Relaxed point defects in SrZrGe2O7 (P21/c)

Each is one defect in a periodic cell, named by the atoms that it adds and removes. Nearby atoms may have rearranged, and its site needn't be the most stable one. Unless it was free, the lattice is the bulk crystal's, which may come from another functional.

O in place of one Ge atom (Ge15O57Sr8Zr8, charge -4), loosely relaxed in r2SCAN:
88
Lattice="-4.1658 0 -9.7677 7.9928 -8.0478 0.0405 -7.9928 -8.0478 -0.0405" pbc="T T T"
Ge -4.918 -10.107 -9.43
Ge -1.765 -2.361 -9.418
Ge -4.964 -1.981 -9.38
Ge -1.798 -10.388 -9.324
O -3.45 -11.068 -9.107
O -3.444 -2.932 -9.095
O -9.547 -8.733 -8.957
O -1.767 -8.679 -8.871
O -6.284 -10.96 -8.764
O -6.367 -2.796 -8.727
O -4.747 -8.583 -8.58
O -3.279 -14.146 -8.475
O 0.897 -5.711 -8.499
O 3.236 -8.546 -8.421
O -3.304 -6.135 -8.424
O -7.047 -5.642 -8.449
O -0.982 -3.414 -8.259
O -0.997 -11.434 -8.182
Sr 0.748 -8.252 -7.872
Sr -7.28 -8.034 -7.585
Zr -10.898 -7.842 -7.408
Zr 0.792 -3.973 -7.31
Zr -3.271 -7.834 -7.219
Zr 0.724 -11.964 -7.067
Sr -2.971 -4.028 -6.877
O -9.317 -7.025 -6.819
Sr -2.75 -12.502 -6.69
O -1.272 -7.639 -6.556
O -7.087 -10.232 -6.258
O -5.249 -7.494 -6.27
O -5.557 -12.646 -6.223
O 1.191 -10.075 -6.234
O -3.338 -9.683 -6.168
O -5.443 -4.607 -6.211
O -3.111 -1.596 -6.158
O 3.93 -6.915 -5.911
O -0.676 -4.729 -5.887
O -3.096 -6.206 -5.725
O -0.566 -12.153 -5.63
O 1.002 -6.982 -5.591
Ge -0.771 -6.436 -5.376
Ge -4.861 -6.043 -5.353
Ge 2.523 -6.119 -5.267
Ge -6.955 -10.22 -4.515
Ge 1.166 -9.96 -4.501
Ge -3.827 -9.75 -4.495
Ge 4.315 -9.597 -4.462
O -5.515 -9.245 -4.062
O 2.634 -9.009 -4.106
O -3.628 -11.441 -4.001
O -8.114 -7.113 -4.013
O -3.594 -3.252 -3.958
O -0.29 -9.22 -3.88
O -0.515 -1.658 -3.884
O -1.066 -6.414 -3.632
O -5.006 -5.92 -3.612
O 1.279 -3.679 -3.57
O 1.366 -11.415 -3.503
O 2.834 -5.981 -3.54
O -3.023 -8.695 -3.34
O 5.039 -8.555 -3.269
Sr -1.14 -11.871 -3.16
O -0.914 -14.238 -3.142
Sr -1.253 -3.865 -2.945
Zr 3 -4.207 -2.487
Zr -4.998 -4.095 -2.518
Zr -1.071 -0.117 -2.531
Zr -1.223 -8.141 -2.432
Sr -4.997 -7.841 -1.939
Sr 3.076 -7.875 -1.846
O -3.214 -12.748 -1.651
O -3.227 -4.583 -1.556
O -5.176 -10.463 -1.396
O -1.072 -9.934 -1.383
O 0.499 -7.51 -1.388
O -0.988 -1.903 -1.351
O 2.86 -10.408 -1.257
O -7.413 -7.604 -1.269
O 2.075 -13.315 -1.126
O -2.601 -7.286 -0.99
O 2.133 -5.307 -1.005
O 5.438 -7.415 -0.874
O -0.784 -13.072 -0.697
O -0.774 -5.076 -0.738
Ge -2.423 -13.761 -0.461
Ge 0.657 -14.084 -0.423
Ge 0.676 -6.058 -0.388
Ge -2.463 -5.616 -0.368

O in place of one Ge atom (Ge15O57Sr8Zr8, charge +1, atomic moments summing to 0.9 μB), loosely relaxed in r2SCAN:
88
Lattice="-4.1658 0 -9.7677 7.9928 -8.0478 0.0405 -7.9928 -8.0478 -0.0405" pbc="T T T"
Ge -4.909 -2.082 -9.423
Ge -1.811 -10.447 -9.325
Ge -5.008 -10.174 -9.317
Ge -1.716 -2.454 -9.331
O -3.409 -3.004 -9.086
O -3.479 -11.072 -8.998
O -9.619 -8.778 -8.879
O -1.609 -8.748 -8.832
O -6.285 -2.923 -8.767
O -6.471 -10.942 -8.736
O 0.854 -5.708 -8.625
O -3.087 -6.143 -8.518
O -7.019 -5.688 -8.484
O -4.751 -8.662 -8.392
O 3.246 -8.637 -8.429
O -3.349 -14.229 -8.317
O -1.042 -11.461 -8.121
O -1.036 -3.449 -8.076
Sr -7.194 -8.21 -7.925
Sr 0.77 -8.112 -7.704
Zr -11.001 -8.039 -7.507
Zr -3.021 -7.917 -7.397
Zr 0.755 -11.974 -7.258
Zr 0.676 -4.242 -7.218
Sr -3.136 -4.22 -6.8
Sr -3.034 -12.131 -6.717
O -9.315 -7.408 -6.535
O -1.286 -7.351 -6.407
O -5.68 -11.466 -6.201
O -6.692 -10.355 -6.178
O 0.946 -10.176 -6.201
O -3.132 -9.639 -6.162
O -5.601 -4.579 -6.169
O -3.279 -1.612 -6.18
O 1.085 -6.104 -6.111
O -3.987 -6.82 -5.995
O -0.663 -12.765 -5.77
O -0.925 -4.502 -5.655
O -6.86 -7.061 -5.63
O 4.086 -7.166 -5.47
Ge -8.52 -6.418 -5.319
Ge -0.492 -6.223 -5.295
Ge -5.395 -6.089 -5.269
O 3.56 -5.983 -5.06
Ge 1.148 -10.101 -4.463
Ge -3.619 -9.609 -4.487
Ge -6.761 -10.049 -4.379
Ge 4.255 -9.704 -4.441
O -5.315 -9.07 -4.097
O 2.584 -9.099 -4.102
O -3.532 -11.329 -4.004
O -8.259 -9.261 -4.024
O -3.652 -3.365 -3.996
O -0.315 -9.384 -3.823
O 3.262 -6.008 -3.733
O -0.996 -14.477 -3.59
O -0.765 -6.429 -3.572
O 1.334 -11.594 -3.527
O -5.147 -5.96 -3.544
O 1.324 -3.511 -3.453
O -2.906 -8.583 -3.274
O 5.094 -8.788 -3.213
Sr -1.136 -11.852 -2.986
Sr -1.24 -3.864 -3.039
Zr -4.894 -12.094 -2.535
Zr -4.975 -4.168 -2.48
Zr -1.079 -8.175 -2.378
Zr -1.115 -0.126 -2.412
Sr -4.864 -7.81 -1.875
Sr 3.106 -7.972 -1.844
O -3.131 -12.709 -1.735
O -3.164 -4.7 -1.625
O -0.936 -1.921 -1.383
O -5.05 -10.462 -1.288
O -1.021 -9.953 -1.284
O 0.613 -7.591 -1.302
O -7.438 -7.524 -1.31
O 2.219 -5.382 -1.27
O 2.819 -10.476 -1.249
O 5.489 -7.379 -0.968
O 2.197 -13.351 -0.921
O -2.487 -7.384 -0.874
O -0.689 -5.082 -0.767
O -0.716 -13.097 -0.726
Ge -2.389 -13.722 -0.531
Ge 0.79 -6.042 -0.468
Ge -2.365 -5.67 -0.403
Ge 0.724 -14.074 -0.32

O in place of one Ge atom (Ge15O57Sr8Zr8, charge -1, atomic moments summing to 0.9 μB), loosely relaxed in r2SCAN:
88
Lattice="-4.1658 0 -9.7677 7.9928 -8.0478 0.0405 -7.9928 -8.0478 -0.0405" pbc="T T T"
Ge -4.973 -10.07 -9.376
Ge -4.946 -2.076 -9.354
Ge -1.799 -10.461 -9.34
Ge -1.77 -2.45 -9.343
O -3.462 -3.023 -9.053
O -3.488 -11.032 -9.046
O -9.695 -8.773 -8.869
O -1.606 -8.76 -8.851
O -6.5 -10.7 -8.806
O -6.355 -2.89 -8.742
O -4.736 -8.563 -8.46
O -3.095 -6.147 -8.548
O -7.05 -5.697 -8.49
O -3.291 -14.236 -8.367
O 3.234 -8.63 -8.365
O 0.991 -5.657 -8.433
O -1.041 -11.504 -8.161
O -1.029 -3.484 -8.185
Sr -7.253 -8.257 -7.898
Sr 0.748 -8.147 -7.727
Zr -11.016 -8.003 -7.459
Zr -3.006 -7.922 -7.413
Zr -7.084 -11.963 -7.215
Zr 0.746 -11.991 -7.242
Sr -2.9 -4.329 -6.793
Sr -3.072 -12.248 -6.731
O -9.293 -7.411 -6.524
O -1.358 -7.199 -6.5
O -5.388 -12.007 -6.407
O 0.923 -10.201 -6.205
O -7.382 -10.076 -6.243
O -3.071 -9.662 -6.207
O -5.518 -4.558 -6.235
O -3.261 -1.611 -6.166
O -4.005 -6.86 -6.009
O -0.636 -12.758 -5.74
O -0.547 -4.652 -5.681
O 1.169 -7.153 -5.577
O -6.866 -7.008 -5.633
O -3.494 -14.719 -5.538
Ge -8.537 -6.414 -5.292
Ge -0.355 -6.39 -5.255
Ge -5.385 -6.062 -5.315
O 3.306 -6.122 -4.995
Ge -6.837 -10.045 -4.601
Ge -3.647 -9.659 -4.561
Ge 1.138 -10.009 -4.485
Ge 4.296 -9.733 -4.431
O -5.343 -9.107 -4.302
O 2.637 -9.12 -4.086
O -3.505 -11.34 -3.98
O -3.563 -3.393 -4.003
O -0.349 -9.335 -3.858
O -8.129 -9.218 -3.75
O -0.97 -14.458 -3.552
O 1.335 -11.521 -3.55
O -0.962 -6.408 -3.574
O 3.396 -6.015 -3.638
O -5.146 -5.931 -3.584
O 1.371 -3.484 -3.595
O -2.973 -8.629 -3.315
O 5.1 -8.765 -3.219
Sr -1.168 -11.866 -2.973
Sr -1.159 -3.864 -3.009
Zr -4.935 -12.08 -2.574
Zr -4.985 -4.141 -2.514
Zr -1.166 -8.147 -2.423
Zr 6.86 -8.156 -2.312
Sr -4.968 -7.869 -1.982
Sr 3.091 -7.937 -1.855
O -3.208 -12.649 -1.593
O -3.19 -4.651 -1.619
O 2.827 -10.457 -1.27
O -5.182 -10.429 -1.334
O -1 -9.932 -1.347
O 0.563 -7.58 -1.348
O -7.445 -7.512 -1.286
O 2.108 -5.329 -1.315
O -1.033 -1.903 -1.302
O 2.145 -13.304 -0.992
O -2.585 -7.372 -0.938
O 5.422 -7.327 -0.892
O -0.753 -5.098 -0.763
O -0.757 -13.092 -0.73
Ge 0.733 -6.047 -0.484
Ge -2.444 -13.679 -0.4
Ge -2.436 -5.676 -0.417
Ge 0.701 -14.044 -0.34

O in place of one Ge atom (Ge15O57Sr8Zr8, charge -3, atomic moments summing to 0.9 μB), loosely relaxed in r2SCAN:
88
Lattice="-4.1658 0 -9.7677 7.9928 -8.0478 0.0405 -7.9928 -8.0478 -0.0405" pbc="T T T"
Ge -4.896 -10.103 -9.444
Ge -1.764 -2.342 -9.435
Ge -1.785 -10.377 -9.343
Ge -4.958 -2.023 -9.325
O -3.438 -11.082 -9.126
O -9.594 -8.686 -9.055
O -3.429 -2.964 -9.117
O -1.758 -8.667 -8.892
O -6.275 -10.924 -8.755
O -6.361 -2.84 -8.704
O -4.707 -8.583 -8.595
O -3.179 -14.154 -8.45
O 0.921 -5.694 -8.509
O 3.267 -8.56 -8.426
O -3.301 -6.122 -8.417
O -7.102 -5.655 -8.447
O -1.001 -11.395 -8.167
O -0.967 -3.341 -8.236
Sr 0.75 -8.281 -7.867
Sr -7.191 -8.126 -7.703
Zr -10.85 -7.869 -7.364
Zr 0.795 -3.961 -7.305
Zr -3.25 -7.829 -7.234
Zr 0.685 -11.995 -7.043
Sr -2.972 -4.043 -6.872
Sr -2.87 -12.316 -6.721
O -9.191 -7.363 -6.658
O -1.257 -7.635 -6.555
O -5.239 -7.506 -6.287
O -5.534 -12.64 -6.236
O -7.072 -10.237 -6.235
O 1.153 -10.102 -6.216
O -3.343 -9.678 -6.161
O -5.471 -4.619 -6.205
O -3.172 -1.623 -6.161
O 3.993 -6.881 -5.9
O -0.661 -4.735 -5.899
O -3.11 -6.214 -5.711
O -0.641 -12.224 -5.638
O 1.038 -6.981 -5.614
Ge -0.729 -6.44 -5.381
Ge -4.875 -6.052 -5.354
Ge 2.557 -6.115 -5.28
Ge -6.928 -10.2 -4.5
Ge 1.162 -9.965 -4.488
Ge -3.829 -9.711 -4.484
Ge 4.297 -9.621 -4.458
O 2.629 -9.012 -4.094
O -3.638 -11.407 -3.995
O -5.512 -9.2 -4.042
O -8.286 -6.886 -4.034
O -0.3 -9.225 -3.873
O -3.594 -3.269 -3.949
O -0.464 -1.579 -3.834
O -1.033 -6.409 -3.641
O -5.079 -5.946 -3.612
O 1.28 -3.661 -3.559
O 1.344 -11.43 -3.496
O 2.841 -5.977 -3.549
O -1.25 -14.272 -3.292
O -3.013 -8.669 -3.329
O 5.046 -8.589 -3.26
Sr -1.181 -11.775 -3.164
Sr -1.249 -3.886 -2.968
Zr 3.006 -4.209 -2.49
Zr -4.995 -4.112 -2.53
Zr -1.204 -8.113 -2.422
Zr -1.118 -0.206 -2.43
Sr -4.95 -7.841 -1.89
Sr 3.056 -7.868 -1.84
O -3.185 -12.776 -1.682
O -3.217 -4.605 -1.58
O -5.149 -10.474 -1.403
O -1.066 -9.926 -1.39
O -7.461 -7.512 -1.396
O 0.508 -7.49 -1.384
O 2.865 -10.417 -1.275
O -1.025 -1.913 -1.306
O 2.127 -13.337 -1.101
O -2.575 -7.288 -0.963
O 2.148 -5.302 -0.999
O 5.45 -7.433 -0.863
O -0.755 -13.112 -0.756
O -0.776 -5.063 -0.732
Ge -2.407 -13.767 -0.466
Ge 0.704 -14.073 -0.389
Ge 0.681 -6.037 -0.381
Ge -2.467 -5.606 -0.353

Sr in place of one O atom (Ge16O55Sr9Zr8, charge +2), loosely relaxed in r2SCAN:
88
Lattice="-4.1658 0 -9.7677 7.9928 -8.0478 0.0405 -7.9928 -8.0478 -0.0405" pbc="T T T"
Ge -1.829 -2.355 -9.353
Ge -1.714 -10.479 -9.332
Ge -4.882 -10.1 -9.31
Ge -4.968 -2.127 -9.237
O -3.405 -11.066 -9.068
O -3.46 -3.042 -9.013
O -9.682 -8.702 -8.91
O -1.638 -8.746 -8.896
O -6.272 -11.03 -8.822
O -6.44 -2.829 -8.665
O 0.948 -5.741 -8.57
O -3.291 -14.206 -8.48
O -7.082 -5.658 -8.457
O -4.778 -8.622 -8.354
O 3.246 -8.604 -8.416
O -3.167 -6.163 -8.398
O -1.004 -3.38 -8.214
O -1.007 -11.459 -8.074
Sr -7.299 -8.196 -7.931
Sr 0.732 -8.33 -7.792
Zr -3.036 -7.973 -7.375
Zr -10.991 -7.902 -7.422
Zr 0.738 -3.975 -7.334
Zr 0.729 -12.058 -7.092
Sr -3.022 -12.276 -6.867
Sr -2.986 -4.209 -6.772
O -1.232 -7.573 -6.471
O -9.264 -7.362 -6.491
O -5.583 -12.616 -6.255
O -7.1 -10.214 -6.326
O -3.19 -9.756 -6.213
O -5.455 -4.579 -6.221
O -3.212 -1.611 -6.224
O 0.953 -10.195 -6.138
O -3.746 -6.808 -5.867
O -0.643 -4.795 -5.863
O -6.667 -7.089 -5.788
O 4.059 -6.737 -5.827
O -0.602 -12.863 -5.645
O 1.127 -7.074 -5.556
Ge -0.57 -6.476 -5.297
Ge -5.256 -6.103 -5.336
Ge 2.522 -6.039 -5.267
Ge -8.308 -6.606 -5.107
Ge -6.79 -10.118 -4.62
Ge -3.636 -9.81 -4.529
Ge 4.396 -9.65 -4.478
Ge 1.254 -9.94 -4.447
O -5.307 -9.212 -4.197
O -3.555 -11.552 -4.086
O 2.745 -9.021 -4.108
O -3.479 -3.281 -3.971
Sr -2.824 -14.146 -3.779
O -8.186 -9.391 -3.848
O -0.123 -9.135 -3.729
O -1.065 -6.383 -3.617
O -5.122 -5.915 -3.598
O 1.325 -3.573 -3.639
O 1.385 -11.442 -3.507
O 2.814 -5.917 -3.517
O 5.214 -8.528 -3.383
O -2.829 -8.924 -3.246
Sr -1.163 -3.913 -2.996
Sr -1.062 -11.446 -2.903
Zr -4.927 -4.124 -2.543
Zr 2.92 -4.03 -2.433
Zr -1.144 -8.043 -2.336
Zr -0.975 -0.343 -2.274
Sr -4.876 -7.851 -1.995
O -3.155 -12.644 -1.751
Sr 2.924 -7.98 -1.754
O -3.156 -4.604 -1.624
O -7.406 -7.449 -1.451
O -5.23 -10.362 -1.334
O 2.909 -10.45 -1.257
O 0.551 -7.397 -1.297
O -0.941 -9.786 -1.239
O 5.527 -7.184 -1.25
O -1.023 -1.996 -1.233
O 2.228 -13.288 -1.019
O 2.128 -5.13 -0.994
O -0.696 -13.045 -0.885
O -2.577 -7.29 -0.929
O -0.77 -5.004 -0.666
Ge -2.368 -13.624 -0.501
Ge 0.753 -14 -0.438
Ge -2.456 -5.591 -0.37
Ge 0.712 -5.924 -0.327

Sr in place of one O atom (Ge16O55Sr9Zr8, charge +4), loosely relaxed in r2SCAN:
88
Lattice="-4.1658 0 -9.7677 7.9928 -8.0478 0.0405 -7.9928 -8.0478 -0.0405" pbc="T T T"
Ge -1.785 -2.298 -9.363
Ge -4.863 -1.994 -9.448
Ge -1.689 -10.506 -9.305
Ge -4.878 -10.104 -9.342
O -3.389 -11.067 -9.137
O -3.441 -2.964 -9.084
O -1.618 -8.777 -8.886
O -6.393 -2.686 -8.932
O -9.648 -8.683 -8.787
O -6.196 -11.078 -8.746
O -7.047 -5.607 -8.577
O 3.257 -8.555 -8.462
O -3.175 -6.148 -8.469
O 0.896 -5.687 -8.489
O -3.143 -14.158 -8.415
O -4.784 -8.618 -8.406
O -1.033 -3.372 -8.223
Sr -7.231 -8.127 -8.115
O -1.021 -11.512 -7.997
Sr 0.721 -8.195 -7.835
Zr 0.932 -11.863 -7.465
Zr -3.085 -15.946 -7.387
Zr -3.052 -7.938 -7.427
Zr 0.661 -3.926 -7.301
Sr -3.378 -12.173 -6.982
Sr -3.012 -4.186 -6.832
O -1.281 -7.521 -6.513
O -7.21 -10.114 -6.327
O -3.181 -9.737 -6.274
O -5.553 -4.563 -6.312
O 0.97 -10.188 -6.23
O -9.42 -7.2 -6.195
O -3.192 -1.571 -6.205
O -5.717 -12.521 -6.112
O 3.844 -6.741 -5.951
O -6.679 -7.082 -5.884
O -3.788 -6.736 -5.944
O -0.715 -4.746 -5.817
O 1.023 -7.063 -5.525
Ge -5.287 -6.049 -5.386
Ge -0.668 -6.447 -5.299
Ge 2.389 -6.015 -5.229
Ge -8.164 -7.37 -4.992
Ge -6.712 -10.072 -4.663
Ge -3.536 -9.796 -4.567
Ge 1.248 -9.941 -4.522
Ge 4.385 -9.617 -4.462
O -5.221 -9.202 -4.28
Sr -2.869 -14.121 -4.069
O -3.465 -11.545 -4.127
O 2.723 -9.001 -4.121
O -7.98 -8.909 -4.029
O -3.506 -3.252 -3.988
O -0.168 -9.223 -3.797
O -5.204 -5.904 -3.657
O 1.393 -11.463 -3.621
O -1.114 -6.393 -3.608
O -0.584 -14.456 -3.523
O 2.787 -5.862 -3.512
O 1.264 -3.4 -3.538
O 5.264 -8.486 -3.408
O -2.822 -8.855 -3.287
Sr -1.2 -3.919 -3.062
Sr -0.956 -11.624 -2.775
Zr -4.944 -4.113 -2.58
Zr -5.026 -12.041 -2.463
Zr -1.101 -8.098 -2.392
Zr 6.977 -8.114 -2.112
Sr -4.844 -7.818 -2.079
O -3.139 -12.753 -1.772
O -3.168 -4.711 -1.754
Sr 2.968 -7.996 -1.742
O 0.591 -7.395 -1.357
O -0.876 -1.916 -1.438
O -5.094 -10.306 -1.313
O -0.962 -9.835 -1.267
O 2.963 -10.494 -1.226
O -7.332 -7.542 -1.23
O 2.199 -13.267 -1.07
O 5.487 -7.293 -0.967
O 2.117 -5.038 -1.011
O -2.542 -7.374 -0.928
O -0.708 -13.125 -0.738
O -0.762 -4.993 -0.745
Ge -2.421 -5.653 -0.501
Ge 0.805 -14.014 -0.369
Ge -2.407 -13.634 -0.423
Ge 0.723 -5.91 -0.402

Sr in place of one O atom (Ge16O55Sr9Zr8, charge -2), loosely relaxed in r2SCAN:
88
Lattice="-4.1658 0 -9.7677 7.9928 -8.0478 0.0405 -7.9928 -8.0478 -0.0405" pbc="T T T"
O -3.245 -3.046 -9.752
Ge -9.627 -10.35 -9.541
Ge -1.804 -10.373 -9.399
Ge -4.887 -10.04 -9.433
O -3.435 -11.011 -9.023
O -9.545 -8.642 -9.029
Ge -4.634 -2.122 -9.015
O -1.655 -8.732 -8.78
O -6.245 -10.807 -8.658
O -3.094 -6.307 -8.62
O -4.755 -8.549 -8.495
O -7.112 -5.728 -8.46
O -3.044 -14.235 -8.365
O 0.869 -5.585 -8.356
O 3.079 -8.499 -8.288
O -0.838 -3.294 -8.273
O -0.968 -11.424 -8.249
O -5.792 -3.232 -8.186
Sr 0.657 -8.111 -7.92
Sr -7.225 -8.277 -7.837
Zr -10.985 -8.082 -7.446
O -3.322 -2.104 -7.449
Zr -3.143 -7.956 -7.305
Zr 0.539 -12.058 -7.203
Zr -7.135 -11.874 -7.212
Sr -2.601 -4.515 -7.219
Sr -3.063 -12.226 -6.697
O -1.343 -7.26 -6.48
O -9.235 -7.706 -6.416
O -5.48 -12.655 -6.235
O -3.29 -9.668 -6.172
O -7.111 -10.148 -6.081
O -4.087 -6.657 -6.13
O 0.725 -10.306 -6.012
O 4.156 -6.844 -5.939
Sr -4.97 -2.752 -5.882
O -0.722 -13.003 -5.803
O -0.572 -4.656 -5.794
O 1.177 -7.001 -5.669
O -6.819 -7.119 -5.521
Ge -5.525 -5.791 -5.442
Ge -0.463 -6.348 -5.266
Ge 2.703 -6.141 -5.289
Ge -8.521 -6.643 -5.213
Ge -6.76 -10.038 -4.359
Ge -3.358 -9.692 -4.376
Ge 4.736 -9.325 -4.381
O 2.791 -8.99 -4.256
Ge 0.926 -9.6 -4.18
O -5.223 -9.238 -4.077
O -3.597 -11.473 -4.044
O -1.501 -9.869 -4.004
O -3.489 -3.195 -3.905
O -5.15 -5.754 -3.674
O 1.399 -11.307 -3.568
O -0.86 -6.438 -3.578
O 2.956 -5.93 -3.588
O -1 -14.604 -3.49
O -8.165 -9.337 -3.531
O 1.294 -3.564 -3.481
O -3.112 -8.19 -3.404
Sr -1.12 -12.047 -2.997
O 5.086 -8.716 -2.77
Sr -1.191 -3.723 -2.742
Zr -4.92 -12.151 -2.56
Zr -1.235 -8.315 -2.591
Zr -4.933 -4.019 -2.59
Zr 6.874 -8.239 -1.976
Sr -4.967 -7.718 -2.033
Sr 3.02 -7.824 -1.94
O -3.149 -12.708 -1.593
O -3.219 -4.703 -1.538
O -4.819 -10.375 -1.413
O -0.974 -10.012 -1.385
O 0.511 -7.645 -1.429
O 2.875 -10.34 -1.283
O -7.398 -7.463 -1.203
O 2.169 -5.359 -1.156
O 2.086 -13.143 -1.063
O -2.514 -7.47 -0.908
O -1.242 -1.873 -0.867
O 5.425 -7.305 -0.65
O -0.767 -5.158 -0.696
O -0.741 -13.078 -0.564
Ge 0.717 -6.139 -0.551
Ge -2.435 -5.778 -0.396
Ge 0.78 -13.982 -0.288
Ge -2.439 -13.637 -0.305

Sr in place of one O atom (Ge16O55Sr9Zr8, charge -4), loosely relaxed in r2SCAN:
88
Lattice="-4.1658 0 -9.7677 7.9928 -8.0478 0.0405 -7.9928 -8.0478 -0.0405" pbc="T T T"
Ge -9.656 -10.383 -9.495
Ge -4.752 -10.054 -9.436
O -3.221 -3.166 -9.35
Ge -1.471 -10.459 -9.241
O -3.295 -10.943 -9.053
O -9.522 -8.651 -9.08
Ge -4.983 -2.539 -9.042
O 0.382 -10.407 -8.821
O -1.696 -8.721 -8.781
O -6.037 -10.924 -8.616
O -3.179 -6.27 -8.608
O -4.778 -8.54 -8.504
O -6.99 -5.542 -8.505
O -3.222 -14.266 -8.386
O 0.968 -5.583 -8.369
O -0.702 -3.314 -8.336
O -1.346 -11.866 -8.073
O 3.16 -8.905 -8.129
Sr -7.205 -8.206 -7.864
Sr 0.719 -8.149 -7.931
Zr -10.941 -8.185 -7.475
Zr 0.468 -11.846 -7.348
Zr -3.131 -7.976 -7.348
Zr -7.066 -11.881 -7.225
Sr -2.536 -4.477 -7.196
O -2.772 -2.028 -6.943
Sr -3.16 -12.316 -6.677
O -9.204 -7.52 -6.519
O -1.33 -7.227 -6.532
O -3.308 -9.661 -6.165
O -5.532 -12.745 -6.132
O -7.04 -10.131 -6.118
O -4.034 -6.68 -6.109
O 0.803 -10.195 -6.03
O 4.108 -6.959 -5.953
Sr -4.861 -2.554 -5.964
O -0.521 -4.652 -5.768
O -0.675 -12.845 -5.695
O 1.159 -7.079 -5.61
O -6.778 -6.985 -5.627
Ge -5.434 -5.693 -5.507
Ge -8.481 -6.523 -5.267
Ge -0.464 -6.36 -5.285
Ge 2.7 -6.253 -5.229
Ge -6.736 -10.062 -4.383
Ge -3.362 -9.686 -4.377
Ge 0.938 -9.585 -4.171
Ge 4.786 -9.229 -4.225
O 2.78 -8.954 -4.164
O -5.225 -9.227 -4.075
O -3.6 -11.464 -4.018
O -1.504 -9.85 -4.037
O -3.525 -3.186 -3.948
O -5.176 -5.721 -3.714
O 1.36 -11.3 -3.573
O -8.168 -9.373 -3.602
O -0.906 -6.443 -3.605
O -0.995 -14.664 -3.541
O 2.989 -6.006 -3.532
O 1.325 -3.59 -3.503
O -3.123 -8.225 -3.343
Sr -1.114 -12.05 -3.076
Sr -1.215 -3.76 -2.925
Zr -1.23 -8.324 -2.587
Zr -4.948 -3.968 -2.611
Zr -4.905 -12.195 -2.548
O 5.043 -8.831 -2.511
Sr -4.993 -7.668 -2.048
Zr -1.061 -0.257 -2.012
Sr 2.961 -7.925 -1.788
O -3.125 -12.737 -1.59
O -3.18 -4.655 -1.639
O -4.956 -10.438 -1.41
O -1.016 -9.985 -1.367
O 0.472 -7.596 -1.428
O 2.786 -10.434 -1.243
O -7.397 -7.455 -1.219
O 2.232 -13.293 -1.08
O 2.185 -5.372 -1.124
O -1.017 -2.009 -0.995
O -2.532 -7.406 -0.889
O -0.754 -5.09 -0.8
O -0.658 -13.007 -0.679
O 5.63 -7.3 -0.586
Ge 0.696 -6.092 -0.543
Ge -2.429 -5.698 -0.457
Ge 0.824 -13.958 -0.314
Ge -2.323 -13.615 -0.313

Sr in place of one O atom (Ge16O55Sr9Zr8, charge +3, atomic moments summing to 0.7 μB), loosely relaxed in r2SCAN:
88
Lattice="-4.1658 0 -9.7677 7.9928 -8.0478 0.0405 -7.9928 -8.0478 -0.0405" pbc="T T T"
Ge -1.815 -2.381 -9.366
Ge -1.7 -10.501 -9.316
Ge -4.853 -10.111 -9.296
Ge -4.951 -2.225 -9.266
O -3.389 -11.099 -9.077
O -9.734 -8.713 -8.951
O -3.436 -3.1 -9.015
O -1.626 -8.769 -8.884
O -6.262 -10.996 -8.774
O -6.423 -2.907 -8.678
O 0.937 -5.716 -8.553
O -3.369 -14.214 -8.476
O 3.226 -8.671 -8.489
O -3.13 -6.154 -8.394
O -7.116 -5.685 -8.433
O -4.742 -8.628 -8.348
O -0.987 -3.356 -8.189
O -1.005 -11.474 -8.036
Sr -7.267 -8.284 -8.038
Sr 0.725 -8.326 -7.81
Zr -11.067 -7.949 -7.496
Zr -3.013 -7.969 -7.374
Zr 0.744 -3.957 -7.287
Zr 0.751 -12.049 -7.11
Sr -3.073 -12.266 -6.867
Sr -2.969 -4.223 -6.754
O -9.236 -7.48 -6.606
O -1.211 -7.577 -6.47
O -7.138 -10.187 -6.285
O -5.573 -12.629 -6.243
O -3.156 -9.755 -6.216
O -5.476 -4.607 -6.211
O -3.248 -1.606 -6.23
O 0.948 -10.208 -6.133
O -3.728 -6.807 -5.853
O -6.628 -7.152 -5.812
O 4.115 -6.751 -5.827
O -0.626 -4.806 -5.833
O -0.633 -12.952 -5.573
O 1.158 -7.097 -5.57
Ge -8.293 -6.685 -5.349
Ge -0.537 -6.497 -5.292
Ge -5.239 -6.12 -5.321
Ge 2.559 -6.07 -5.287
Ge -6.796 -9.961 -4.598
Ge -3.61 -9.797 -4.533
Ge 4.4 -9.642 -4.473
Ge 1.262 -9.929 -4.442
O -5.256 -9.146 -4.215
O -3.571 -11.546 -4.102
O 2.755 -9.008 -4.102
O -3.477 -3.272 -3.96
O -8.059 -8.951 -3.887
Sr -2.791 -14.127 -3.755
O -0.102 -9.113 -3.717
O -1.042 -6.409 -3.615
O -5.166 -5.922 -3.586
O 1.242 -3.398 -3.581
O 1.378 -11.43 -3.501
O 2.837 -5.892 -3.54
O 5.252 -8.525 -3.39
O -2.794 -8.957 -3.226
Sr -1.191 -4 -3.013
Sr -1.094 -11.39 -2.892
Zr -4.941 -4.121 -2.535
Zr 2.886 -3.998 -2.472
Zr -1.137 -8.044 -2.312
Zr -1.018 -0.374 -2.161
Sr -4.897 -7.849 -1.98
O -3.196 -12.636 -1.755
Sr 2.895 -7.977 -1.746
O -3.179 -4.663 -1.632
O -7.458 -7.395 -1.45
O -5.192 -10.356 -1.334
O 0.546 -7.384 -1.272
O -0.996 -2.093 -1.266
O 2.948 -10.457 -1.235
O -0.92 -9.781 -1.217
O 5.513 -7.17 -1.221
O 2.201 -13.259 -0.995
O 2.07 -5.082 -1.038
O -0.738 -13.007 -0.898
O -2.586 -7.323 -0.894
O -0.804 -5.009 -0.628
Ge -2.406 -13.587 -0.49
Ge 0.713 -13.951 -0.433
Ge 0.7 -5.904 -0.313
Ge -2.484 -5.619 -0.348
